Relaxed structures: Mo3Rh5

One point defect at a time was put into Mo3Rh5: Rh-on-Mo antisite (site 3 of 3); Rh vacancy (site 2 of 3); Rh vacancy (site 3 of 3). The perfect cell has 32 atoms. Its lattice was held, and the atoms relaxed.

Mo3Rh5 (Amm2), relaxed in r2SCAN:
{"group": "Amm2", "cell": {"a": 4.371, "b": 5.453, "c": 9.561}, "sites": [["Mo", "2a", 0, 0, 0.4949], ["Mo", "2a", 0, 0, 0.9999], ["Mo", "2b", 0.5, 0, 0.6655], ["Rh", "2b", 0.5, 0, 0.1643], ["Rh", "4d", 0, 0.2484, 0.2446], ["Rh", "4e", 0.5, 0.2476, 0.9129]]}

Mo3Rh5 (Amm2), relaxed in PBEsol:
{"group": "Amm2", "cell": {"a": 4.352, "b": 5.428, "c": 9.498}, "sites": [["Mo", "2a", 0, 0, 0.4945], ["Mo", "2a", 0, 0, 0.9993], ["Mo", "2b", 0.5, 0, 0.6658], ["Rh", "2b", 0.5, 0, 0.1644], ["Rh", "4d", 0, 0.2489, 0.2446], ["Rh", "4e", 0.5, 0.2483, 0.9132]]}

Mo3Rh5 (Amm2), relaxed in r2SCAN+rVV10:
{"group": "Amm2", "cell": {"a": 4.361, "b": 5.436, "c": 9.532}, "sites": [["Mo", "2a", 0, 0, 0.4948], ["Mo", "2a", 0, 0, 0.9997], ["Mo", "2b", 0.5, 0, 0.6655], ["Rh", "2b", 0.5, 0, 0.1644], ["Rh", "4d", 0, 0.2483, 0.2447], ["Rh", "4e", 0.5, 0.2476, 0.9129]]}

A neutral Rh-on-Mo antisite (site 3 of 3) in Mo3Rh5 (Amm2), 32-atom cell, relaxed in r2SCAN:
{"group": "Cmm2", "cell": {"a": 8.742, "b": 10.906, "c": 9.561}, "sites": [["Mo", "2a", 0, 0, 0.6646], ["Mo", "4c", 0.25, 0.25, 0.4997], ["Mo", "4c", 0.25, 0.25, 0.9949], ["Mo", "4d", 0.2457, 0.5, 0.4987], ["Mo", "4d", 0.2494, 0, 0.0002], ["Mo", "4e", 0, 0.2504, 0.1657], ["Rh", "2a", 0, 0, 0.1639], ["Rh", "2b", 0, 0.5, 0.1636], ["Rh", "2b", 0, 0.5, 0.6644], ["Rh", "4e", 0, 0.1238, 0.9125], ["Rh", "4e", 0, 0.1246, 0.4144], ["Rh", "4e", 0, 0.2476, 0.6644], ["Rh", "4e", 0, 0.3732, 0.4107], ["Rh", "4e", 0, 0.3752, 0.9117], ["Rh", "8f", 0.2495, 0.1236, 0.2454], ["Rh", "8f", 0.25, 0.376, 0.7435]]}

A neutral Rh-on-Mo antisite (site 3 of 3) in Mo3Rh5 (Amm2), 32-atom cell, relaxed in PBEsol:
{"group": "Cmm2", "cell": {"a": 8.704, "b": 10.855, "c": 9.498}, "sites": [["Mo", "2a", 0, 0, 0.6649], ["Mo", "4c", 0.25, 0.25, 0.4991], ["Mo", "4c", 0.25, 0.25, 0.9946], ["Mo", "4d", 0.2459, 0.5, 0.4983], ["Mo", "4d", 0.2494, 0, 0.9995], ["Mo", "4e", 0, 0.2503, 0.1659], ["Rh", "2a", 0, 0, 0.1642], ["Rh", "2b", 0, 0.5, 0.1637], ["Rh", "2b", 0, 0.5, 0.6645], ["Rh", "4e", 0, 0.1241, 0.9127], ["Rh", "4e", 0, 0.1244, 0.4144], ["Rh", "4e", 0, 0.2478, 0.6645], ["Rh", "4e", 0, 0.3734, 0.411], ["Rh", "4e", 0, 0.3752, 0.9121], ["Rh", "8f", 0.2497, 0.124, 0.2453], ["Rh", "8f", 0.2499, 0.376, 0.7438]]}

A neutral Rh-on-Mo antisite (site 3 of 3) in Mo3Rh5 (Amm2), 32-atom cell, relaxed in r2SCAN+rVV10:
{"group": "Cmm2", "cell": {"a": 8.722, "b": 10.872, "c": 9.532}, "sites": [["Mo", "2a", 0, 0, 0.6647], ["Mo", "4c", 0.25, 0.25, 0.4995], ["Mo", "4c", 0.25, 0.25, 0.9949], ["Mo", "4d", 0.2457, 0.5, 0.4987], ["Mo", "4d", 0.2495, 0, 0], ["Mo", "4e", 0, 0.2504, 0.1657], ["Rh", "2a", 0, 0, 0.164], ["Rh", "2b", 0, 0.5, 0.1637], ["Rh", "2b", 0, 0.5, 0.6646], ["Rh", "4e", 0, 0.1238, 0.9124], ["Rh", "4e", 0, 0.1246, 0.4143], ["Rh", "4e", 0, 0.2477, 0.6644], ["Rh", "4e", 0, 0.3732, 0.4107], ["Rh", "4e", 0, 0.3752, 0.9115], ["Rh", "8f", 0.2495, 0.1236, 0.2455], ["Rh", "8f", 0.2499, 0.3759, 0.7436]]}

A neutral Rh vacancy (site 2 of 3) in Mo3Rh5 (Amm2), 32-atom cell, relaxed in r2SCAN:
31
Lattice="-4.3708 5.4528 0 4.3708 5.4528 0 0 0 -9.5611" pbc="T T T"
Mo 0 2.724 -9.508
Mo 0 5.459 -9.545
Mo 0 8.201 -9.479
Mo 0 10.904 -9.544
Rh -2.211 4.109 -8.702
Rh 2.211 4.109 -8.702
Rh -2.184 6.816 -8.725
Rh 2.184 6.816 -8.725
Rh 0 1.354 -7.105
Rh 0 4.058 -7.132
Rh 0 6.769 -7.114
Rh -2.24 2.794 -6.353
Rh 2.24 2.794 -6.353
Mo -2.216 5.428 -6.378
Mo 2.216 5.428 -6.378
Mo 0 2.725 -4.797
Mo 0 8.193 -4.82
Mo 0 5.453 -4.749
Mo 0 10.883 -4.745
Rh -2.177 4.07 -3.952
Rh 2.177 4.07 -3.952
Rh -2.186 6.825 -3.956
Rh 2.186 6.825 -3.956
Rh 0 1.341 -2.335
Rh 0 4.094 -2.338
Rh 0 6.821 -2.337
Rh 0 9.555 -2.328
Rh -2.176 5.451 -1.564
Rh 2.176 5.451 -1.564
Mo -2.18 8.17 -1.59
Mo 2.18 8.17 -1.59

A neutral Rh vacancy (site 2 of 3) in Mo3Rh5 (Amm2), 32-atom cell, relaxed in PBEsol:
31
Lattice="-4.3518 5.4276 0 4.3518 5.4276 0 0 0 -9.4984" pbc="T T T"
Mo 0 5.433 -9.479
Mo 0 10.853 -9.471
Mo 0 2.711 -9.443
Mo 0 8.164 -9.411
Rh -2.196 4.085 -8.65
Rh 2.196 4.085 -8.65
Rh -2.173 6.786 -8.67
Rh 2.173 6.786 -8.67
Rh 0 1.343 -7.063
Rh 0 4.044 -7.083
Rh 0 6.739 -7.066
Rh -2.223 2.773 -6.313
Rh 2.223 2.773 -6.313
Mo -2.207 5.404 -6.34
Mo 2.207 5.404 -6.34
Mo 0 2.711 -4.759
Mo 0 8.157 -4.78
Mo 0 5.431 -4.713
Mo 0 10.838 -4.71
Rh -2.169 4.057 -3.93
Rh 2.169 4.057 -3.93
Rh -2.175 6.792 -3.931
Rh 2.175 6.792 -3.931
Rh 0 1.337 -2.32
Rh 0 4.071 -2.324
Rh 0 6.794 -2.322
Rh 0 9.508 -2.313
Rh -2.168 5.426 -1.556
Rh 2.168 5.426 -1.556
Mo -2.171 8.134 -1.58
Mo 2.171 8.134 -1.58

A neutral Rh vacancy (site 2 of 3) in Mo3Rh5 (Amm2), 32-atom cell, relaxed in r2SCAN+rVV10:
31
Lattice="-4.361 5.436 0 4.361 5.436 0 0 0 -9.5318" pbc="T T T"
Mo 0 2.717 -9.478
Mo 0 5.442 -9.515
Mo 0 10.869 -9.511
Mo 0 8.178 -9.445
Rh -2.206 4.095 -8.675
Rh 2.206 4.095 -8.675
Rh -2.179 6.795 -8.698
Rh 2.179 6.795 -8.698
Rh 0 1.349 -7.086
Rh 0 4.046 -7.11
Rh 0 6.75 -7.094
Mo -2.213 5.411 -6.359
Mo 2.213 5.411 -6.359
Rh -2.127 8.219 -6.335
Rh 2.127 8.219 -6.335
Mo 0 2.716 -4.781
Mo 0 8.169 -4.806
Mo 0 5.438 -4.733
Mo 0 10.849 -4.731
Rh -2.172 4.058 -3.939
Rh 2.172 4.058 -3.939
Rh -2.181 6.803 -3.943
Rh 2.181 6.803 -3.943
Rh 0 1.337 -2.329
Rh 0 4.081 -2.332
Rh 0 6.801 -2.331
Rh 0 9.526 -2.322
Rh -2.172 5.434 -1.561
Rh 2.172 5.434 -1.561
Mo -2.175 8.145 -1.584
Mo 2.175 8.145 -1.584

A neutral Rh vacancy (site 3 of 3) in Mo3Rh5 (Amm2), 32-atom cell, relaxed in r2SCAN:
31
Lattice="-4.3708 5.4528 0 4.3708 5.4528 0 0 0 -9.5611" pbc="T T T"
Mo 0.001 5.442 -9.554
Mo -0.001 10.895 -9.554
Mo 0.001 2.729 -9.524
Mo -0.001 8.181 -9.524
Rh 2.185 6.817 -8.752
Rh -2.185 4.108 -8.737
Rh 2.185 4.105 -8.719
Rh -2.185 6.796 -8.721
Rh -0.013 1.372 -7.112
Rh 0 4.072 -7.114
Rh 0.013 6.825 -7.112
Rh 0 9.525 -7.114
Mo -2.185 5.447 -6.355
Mo 2.185 5.459 -6.352
Rh -2.185 2.75 -6.318
Rh -2.185 8.173 -6.327
Mo -0.033 2.73 -4.754
Mo 0.033 8.183 -4.754
Mo -4.339 5.435 -4.701
Mo -0.032 5.435 -4.701
Rh 2.185 4.054 -3.959
Rh 2.185 6.778 -3.957
Rh -2.185 6.806 -3.942
Rh -0.011 4.101 -2.386
Rh 0.011 9.554 -2.386
Rh 0.009 1.367 -2.343
Rh -0.009 6.82 -2.343
Mo -2.185 2.778 -1.649
Mo 2.185 2.755 -1.584
Rh -2.185 5.454 -1.575
Rh 2.185 5.463 -1.561

A neutral Rh vacancy (site 3 of 3) in Mo3Rh5 (Amm2), 32-atom cell, relaxed in PBEsol:
31
Lattice="-4.3518 5.4276 0 4.3518 5.4276 0 0 0 -9.4984" pbc="T T T"
Mo 0 2.715 -9.458
Mo 0.001 5.42 -9.487
Mo 0 8.142 -9.458
Mo -0.001 10.847 -9.487
Rh -2.176 4.085 -8.682
Rh 2.176 4.081 -8.665
Rh -2.176 6.768 -8.667
Rh 2.176 6.789 -8.695
Rh -0.011 1.362 -7.066
Rh 0 4.056 -7.068
Rh 0.011 6.79 -7.066
Rh 0 9.484 -7.068
Rh -2.176 2.734 -6.282
Mo -2.176 5.419 -6.312
Mo 2.176 5.433 -6.312
Rh -2.176 8.134 -6.287
Mo -0.032 2.719 -4.72
Mo -4.323 5.413 -4.668
Mo -0.029 5.413 -4.668
Mo 0.032 8.147 -4.72
Rh 2.176 4.04 -3.935
Rh 2.176 6.744 -3.932
Rh -2.176 6.772 -3.92
Rh -0.008 4.08 -2.365
Rh 0.008 9.507 -2.365
Rh 0.01 1.364 -2.329
Rh -0.01 6.792 -2.329
Mo 2.176 2.74 -1.574
Mo -2.176 2.763 -1.641
Rh -2.176 5.429 -1.569
Rh 2.176 5.439 -1.554

A neutral Rh vacancy (site 3 of 3) in Mo3Rh5 (Amm2), 32-atom cell, relaxed in r2SCAN+rVV10:
31
Lattice="-4.361 5.436 0 4.361 5.436 0 0 0 -9.5318" pbc="T T T"
Mo 0.001 2.72 -9.494
Mo 0.001 5.426 -9.524
Mo -0.001 8.156 -9.494
Mo -0.001 10.862 -9.524
Rh -2.18 4.095 -8.71
Rh 2.18 4.092 -8.692
Rh -2.18 6.776 -8.694
Rh 2.18 6.796 -8.723
Rh -0.013 1.367 -7.091
Rh 0.001 4.058 -7.094
Rh 0.013 6.803 -7.091
Rh -0.001 9.494 -7.094
Rh -2.18 2.741 -6.302
Mo -2.18 5.428 -6.334
Mo 2.18 5.441 -6.333
Rh -2.18 8.147 -6.308
Mo -0.035 2.723 -4.738
Mo -4.327 5.417 -4.685
Mo -0.034 5.417 -4.685
Mo 0.035 8.159 -4.738
Rh 2.18 4.043 -3.947
Rh -2.18 6.785 -3.929
Rh 2.18 6.758 -3.944
Rh -0.012 4.09 -2.379
Rh 0.012 9.526 -2.379
Rh 0.009 1.363 -2.337
Rh -0.009 6.799 -2.337
Mo 2.18 2.747 -1.579
Mo -2.18 2.771 -1.648
Rh -2.18 5.438 -1.571
Rh 2.18 5.446 -1.557
